Relaxed structures: In0.625Al0.375As0.625Sb0.375/In0.125Al0.8125Ga0.0625Sb on GaSb(001)

Each layer is strained to the substrate's lattice, and an alloy is one quasirandom cell.

A superlattice of the two layers (Al30As16GaIn17Sb32), relaxed in r2SCAN:
96
Lattice="8.6394 0 0 0 8.6394 0 0 0 37.1319" pbc="T T T"
In 0.082 0.043 0.738
In 4.218 8.637 0.794
Al 0.013 4.296 0.854
Al 4.305 4.317 0.919
As 6.503 4.295 2.233
As 2.133 4.372 2.238
Sb 6.493 0.023 2.397
As 2.125 8.577 2.386
Al 6.577 6.33 3.688
Al 2.052 6.444 3.659
In 2.156 2.189 3.81
Al 6.486 2.308 3.781
Sb 4.319 6.44 5.107
As 8.629 6.424 5.072
As 4.454 2.221 5.199
As 8.508 2.206 5.196
In 8.522 8.604 6.625
In 4.462 0.077 6.742
In 8.606 4.348 6.736
In 4.353 4.265 6.852
As 2.123 4.282 8.246
Sb 2.132 0.047 8.282
As 6.517 4.394 8.374
As 6.532 8.574 8.394
Al 6.501 6.465 9.741
In 2.16 6.361 9.825
In 6.57 2.185 9.894
In 2.047 2.294 9.945
Sb 4.441 6.357 11.418
Sb 8.534 6.373 11.438
Sb 4.314 2.25 11.563
As 8.623 2.298 11.567
In 0.04 0.073 12.976
Al 8.594 4.257 13.073
In 4.257 8.571 13.095
Al 4.366 4.353 13.157
As 2.14 4.412 14.375
As 6.499 4.289 14.542
As 2.106 8.54 14.599
Sb 6.514 0.019 14.728
In 2.172 2.219 15.928
Al 2.053 6.411 15.884
Al 6.592 6.318 16.001
Al 6.472 2.31 16.09
As 8.589 2.294 17.396
As 0.035 6.331 17.356
Sb 4.294 6.436 17.403
As 4.374 2.207 17.467
Al 4.316 0.103 18.824
Al 0.034 4.309 18.825
In 0.009 8.634 18.769
Al 4.293 4.221 18.916
Sb 6.411 0.085 20.427
Sb 6.507 4.234 20.378
Sb 2.233 0.018 20.48
Sb 2.138 4.296 20.477
Al 6.493 2.174 22.046
Al 2.174 6.475 22.021
In 6.469 6.464 22.04
Al 2.148 2.159 22.065
Sb 4.326 2.164 23.614
Sb 8.634 2.153 23.641
Sb 0.09 6.483 23.674
Sb 4.231 6.476 23.69
Al 0.009 0.003 25.222
Al 4.31 0.015 25.209
Al 0.012 4.314 25.217
Al 4.308 4.305 25.203
Sb 2.164 0.007 26.788
Sb 2.173 4.31 26.78
Sb 6.466 4.323 26.763
Sb 6.475 8.627 26.773
Al 2.175 2.162 28.337
Al 6.46 2.158 28.332
Al 2.175 6.475 28.339
Ga 6.459 6.472 28.333
Sb 0.004 2.222 29.844
Sb 4.31 2.141 29.92
Sb 8.628 6.417 29.862
Sb 4.326 6.496 29.931
In 0.017 0.012 31.545
Al 4.303 0.009 31.532
Al 0.002 4.306 31.468
Al 4.316 4.311 31.46
Sb 6.474 4.233 33
Sb 2.164 4.324 33.03
Sb 6.388 0.094 33.163
Sb 2.251 8.634 33.236
Al 2.188 2.237 34.69
Al 6.446 2.222 34.739
Al 2.174 6.401 34.702
In 6.467 6.431 34.718
Sb 0.019 2.292 36.229
Sb 4.293 2.29 36.321
Sb 0.091 6.369 36.331
Sb 4.228 6.345 36.362
